Relaxed structures: Fm-3m Pt(100) on C2/m Ta2Te3(20-1)

19 cells of Pt(100) on 4 of Ta2Te3(20-1), with [03-5] along [1-32]; the film is strained by +1.1% and −2.8% in the plane and +1.6% along its normal. The learned potential PET-MAD placed the film on the substrate, for up to three pairs of terminations. DFT then relaxed up to 6 Å on each side of the interface, with the rest of the substrate held and the rest of the film rigid, and the same atoms of each slab alone.

The interface (Pt114Ta32Te48), relaxed in r2SCAN+rVV10:
194
Lattice="-5.2786 10.2702 0 -8.7977 -10.2702 0 0 0 38.4" pbc="T T F"
Te -8.797 -3.469 7.215
Te -5.278 -3.469 7.215
Te -7.037 6.801 7.215
Te -3.518 6.801 7.215
Te -10.561 -0.183 7.973
Te -7.042 -0.183 7.973
Te -3.523 -0.183 7.973
Te -5.283 10.087 7.973
Te -7.038 -7.047 8.053
Te -8.797 3.223 8.053
Te -5.278 3.224 8.053
Te -1.759 3.224 8.053
Ta -10.559 -4.421 9.161
Ta -7.04 -4.421 9.161
Ta -8.8 5.849 9.161
Ta -5.281 5.849 9.161
Ta -12.319 -1.868 9.511
Ta -8.8 -1.868 9.511
Ta -5.28 -1.868 9.511
Ta -1.762 -1.868 9.511
Ta -12.325 1.07 9.881
Ta -8.806 1.07 9.881
Ta -5.286 1.07 9.881
Ta -1.768 1.071 9.881
Ta -8.8 -6.638 10.195
Ta -10.559 3.633 10.195
Ta -7.04 3.633 10.195
Ta -3.521 3.633 10.195
Te -8.796 -4.027 11.3
Te -5.277 -4.027 11.3
Te -7.037 6.244 11.3
Te -3.518 6.244 11.3
Te -10.562 -0.616 11.416
Te -7.043 -0.615 11.416
Te -3.524 -0.615 11.416
Te -5.284 9.655 11.416
Te -7.038 -7.568 12.14
Te -8.798 2.702 12.14
Te -5.279 2.702 12.14
Te -1.759 2.702 12.14
Te -10.557 -3.085 14.561
Te -7.038 -3.085 14.561
Te -3.519 -3.085 14.561
Te -5.279 7.185 14.561
Te -8.805 -6.67 15.273
Te -12.301 0.139 15.318
Te -1.748 0.136 15.269
Te -8.824 0.18 15.329
Te -5.284 0.154 15.261
Te -10.558 3.617 15.291
Te -7.049 3.638 15.28
Te -3.497 3.632 15.26
Ta -8.803 -3.981 16.545
Ta -7.061 6.312 16.549
Ta -3.505 6.285 16.528
Ta -5.262 -3.955 16.555
Ta -10.536 -1.561 16.898
Ta -7.064 -1.505 16.859
Ta -3.504 -1.508 16.866
Ta -5.293 8.728 16.883
Ta -8.821 -8.81 17.098
Ta -7.014 1.505 17.09
Ta -3.502 1.491 17.059
Ta -10.587 1.511 17.152
Ta -5.257 4.103 17.338
Ta -10.541 -6.179 17.381
Ta -7.059 -6.17 17.352
Ta -8.815 4.131 17.385
Te -7.029 -3.578 18.687
Te -12.324 -0.239 18.704
Te -5.266 -0.097 18.671
Te -5.287 6.604 18.71
Te -10.558 -3.651 18.784
Te -3.541 -3.572 18.76
Te -1.751 -0.171 18.763
Te -8.801 -0.141 18.788
Te -7.034 3.14 19.232
Te -3.531 3.068 19.249
Te -8.749 -7.171 19.268
Te -10.579 3.292 19.287
Pt -12.083 -3.71 21.21
Pt -9.416 -3.214 21.241
Pt -6.72 -2.746 21.163
Pt -4.014 -2.236 21.151
Pt -12.732 -1.036 21.151
Pt -10.045 -0.585 21.195
Pt -7.384 -0.084 21.195
Pt -4.709 0.417 21.163
Pt -2.045 1.068 21.23
Pt -8.62 5.368 21.243
Pt -5.956 6.026 21.211
Pt -6.632 8.687 21.157
Pt -5.325 3.237 21.305
Pt -8.134 -8.673 21.37
Pt -8.754 -5.834 21.43
Pt -6.059 -5.396 21.359
Pt -10.71 2.029 21.461
Pt -8.061 2.592 21.485
Pt -2.593 3.889 21.456
Pt -5.73 -1.171 23.193
Pt -3.061 -0.589 23.222
Pt -3.706 2.084 23.247
Pt -7.614 7.057 23.227
Pt -4.939 7.649 23.203
Pt -9.814 -7.611 23.327
Pt -10.43 -4.816 23.348
Pt -7.71 -4.317 23.318
Pt -5.018 -3.788 23.275
Pt -11.072 -2.127 23.253
Pt -8.391 -1.677 23.253
Pt -0.369 -0.018 23.279
Pt -11.745 0.5 23.328
Pt -6.333 1.522 23.299
Pt -9.649 3.803 23.342
Pt -6.955 4.371 23.271
Pt -4.322 4.935 23.294
Pt -7.091 -7.037 23.363
Pt -9.028 1.004 23.359
Pt -4.03 -2.177 25.243
Pt -5.329 3.23 25.241
Pt -6.635 8.638 25.248
Pt -8.136 -8.672 25.28
Pt -8.769 -5.957 25.285
Pt -6.05 -5.407 25.284
Pt -12.09 -3.759 25.267
Pt -9.397 -3.243 25.276
Pt -6.706 -2.717 25.269
Pt -12.755 -1.094 25.277
Pt -10.061 -0.572 25.282
Pt -7.368 -0.049 25.269
Pt -4.703 0.494 25.255
Pt -2.041 1.048 25.262
Pt -10.695 2.148 25.289
Pt -7.992 2.694 25.271
Pt -2.671 3.768 25.26
Pt -8.625 5.417 25.267
Pt -5.957 5.968 25.252
Pt -9.777 -7.58 27.241
Pt -7.092 -7.04 27.241
Pt -10.425 -4.878 27.241
Pt -7.74 -4.337 27.241
Pt -5.054 -3.797 27.241
Pt -11.074 -2.175 27.241
Pt -8.388 -1.634 27.241
Pt -5.702 -1.094 27.241
Pt -3.017 -0.553 27.241
Pt -0.331 -0.013 27.241
Pt -11.722 0.528 27.241
Pt -9.036 1.068 27.241
Pt -6.351 1.609 27.241
Pt -3.665 2.149 27.241
Pt -9.685 3.771 27.241
Pt -6.999 4.311 27.241
Pt -4.313 4.852 27.241
Pt -7.647 7.014 27.241
Pt -4.962 7.555 27.241
Pt -8.11 -8.661 29.23
Pt -8.759 -5.958 29.23
Pt -6.073 -5.418 29.23
Pt -12.092 -3.796 29.23
Pt -9.407 -3.255 29.23
Pt -6.721 -2.715 29.23
Pt -4.036 -2.174 29.23
Pt -12.741 -1.093 29.23
Pt -10.055 -0.553 29.23
Pt -7.369 -0.012 29.23
Pt -4.684 0.528 29.23
Pt -1.998 1.069 29.23
Pt -10.703 2.15 29.23
Pt -8.018 2.69 29.23
Pt -5.332 3.231 29.23
Pt -2.647 3.772 29.23
Pt -8.666 5.393 29.23
Pt -5.98 5.934 29.23
Pt -6.629 8.636 29.23
Pt -9.778 -7.576 31.171
Pt -7.093 -7.036 31.171
Pt -10.427 -4.874 31.171
Pt -7.741 -4.333 31.171
Pt -5.055 -3.793 31.171
Pt -11.075 -2.171 31.171
Pt -8.389 -1.631 31.171
Pt -5.704 -1.09 31.171
Pt -3.018 -0.549 31.171
Pt -0.332 -0.009 31.171
Pt -11.723 0.532 31.171
Pt -9.037 1.072 31.171
Pt -6.352 1.613 31.171
Pt -3.666 2.153 31.171
Pt -9.686 3.775 31.171
Pt -7 4.315 31.171
Pt -4.314 4.856 31.171
Pt -7.648 7.018 31.171
Pt -4.963 7.559 31.171

The strained slab of Fm-3m Pt(100) alone (Pt114), relaxed in r2SCAN+rVV10:
114
Lattice="-5.2786 10.2702 0 -8.7977 -10.2702 0 0 0 23.04" pbc="T T F"
Pt -8.109 -8.662 6.6
Pt -8.757 -5.959 6.6
Pt -6.071 -5.418 6.6
Pt -12.091 -3.797 6.599
Pt -9.405 -3.257 6.599
Pt -6.719 -2.716 6.599
Pt -4.034 -2.175 6.6
Pt -12.739 -1.094 6.599
Pt -10.054 -0.554 6.598
Pt -7.368 -0.013 6.598
Pt -4.682 0.528 6.599
Pt -1.997 1.069 6.6
Pt -10.702 2.149 6.599
Pt -8.016 2.69 6.599
Pt -5.331 3.231 6.599
Pt -2.645 3.771 6.599
Pt -8.665 5.393 6.6
Pt -5.979 5.934 6.6
Pt -6.627 8.636 6.6
Pt -9.775 -7.585 8.538
Pt -7.09 -7.045 8.537
Pt -10.423 -4.882 8.537
Pt -7.738 -4.342 8.537
Pt -5.052 -3.801 8.537
Pt -11.071 -2.18 8.536
Pt -8.386 -1.639 8.536
Pt -5.701 -1.098 8.536
Pt -3.015 -0.558 8.537
Pt -0.33 -0.017 8.538
Pt -11.72 0.523 8.537
Pt -9.035 1.063 8.535
Pt -6.35 1.605 8.536
Pt -3.664 2.145 8.537
Pt -9.683 3.766 8.537
Pt -6.997 4.307 8.536
Pt -4.312 4.848 8.537
Pt -7.646 7.01 8.537
Pt -4.96 7.55 8.536
Pt -8.108 -8.669 10.526
Pt -8.756 -5.966 10.526
Pt -6.07 -5.425 10.526
Pt -12.089 -3.803 10.525
Pt -9.404 -3.263 10.525
Pt -6.718 -2.722 10.525
Pt -4.033 -2.182 10.526
Pt -12.738 -1.102 10.526
Pt -10.052 -0.561 10.525
Pt -7.367 -0.02 10.525
Pt -4.682 0.521 10.525
Pt -1.996 1.061 10.526
Pt -10.701 2.142 10.525
Pt -8.015 2.682 10.525
Pt -5.33 3.224 10.525
Pt -2.644 3.764 10.526
Pt -8.663 5.385 10.526
Pt -5.978 5.926 10.525
Pt -6.626 8.628 10.526
Pt -9.771 -7.588 12.511
Pt -7.085 -7.048 12.511
Pt -10.419 -4.885 12.511
Pt -7.733 -4.345 12.511
Pt -5.048 -3.804 12.511
Pt -11.067 -2.183 12.511
Pt -8.382 -1.642 12.511
Pt -5.696 -1.102 12.511
Pt -3.01 -0.561 12.511
Pt -0.325 -0.021 12.511
Pt -11.715 0.52 12.511
Pt -9.03 1.06 12.511
Pt -6.344 1.601 12.511
Pt -3.659 2.142 12.511
Pt -9.678 3.763 12.511
Pt -6.993 4.304 12.511
Pt -4.307 4.844 12.511
Pt -7.641 7.006 12.511
Pt -4.955 7.547 12.511
Pt -8.104 -8.668 14.501
Pt -8.752 -5.966 14.501
Pt -6.067 -5.425 14.501
Pt -12.086 -3.804 14.501
Pt -9.4 -3.263 14.501
Pt -6.715 -2.722 14.501
Pt -4.029 -2.182 14.501
Pt -12.734 -1.101 14.501
Pt -10.049 -0.56 14.501
Pt -7.363 -0.02 14.501
Pt -4.678 0.521 14.501
Pt -1.992 1.061 14.501
Pt -10.697 2.142 14.501
Pt -8.011 2.683 14.501
Pt -5.326 3.223 14.501
Pt -2.64 3.764 14.501
Pt -8.66 5.386 14.501
Pt -5.974 5.926 14.501
Pt -6.622 8.629 14.501
Pt -9.772 -7.584 16.442
Pt -7.086 -7.044 16.442
Pt -10.42 -4.881 16.442
Pt -7.735 -4.341 16.442
Pt -5.049 -3.8 16.442
Pt -11.068 -2.179 16.442
Pt -8.383 -1.638 16.442
Pt -5.697 -1.098 16.442
Pt -3.012 -0.557 16.442
Pt -0.326 -0.017 16.442
Pt -11.717 0.524 16.442
Pt -9.031 1.065 16.442
Pt -6.345 1.605 16.442
Pt -3.66 2.146 16.442
Pt -9.679 3.767 16.442
Pt -6.994 4.308 16.442
Pt -4.308 4.848 16.442
Pt -7.642 7.01 16.442
Pt -4.956 7.551 16.442
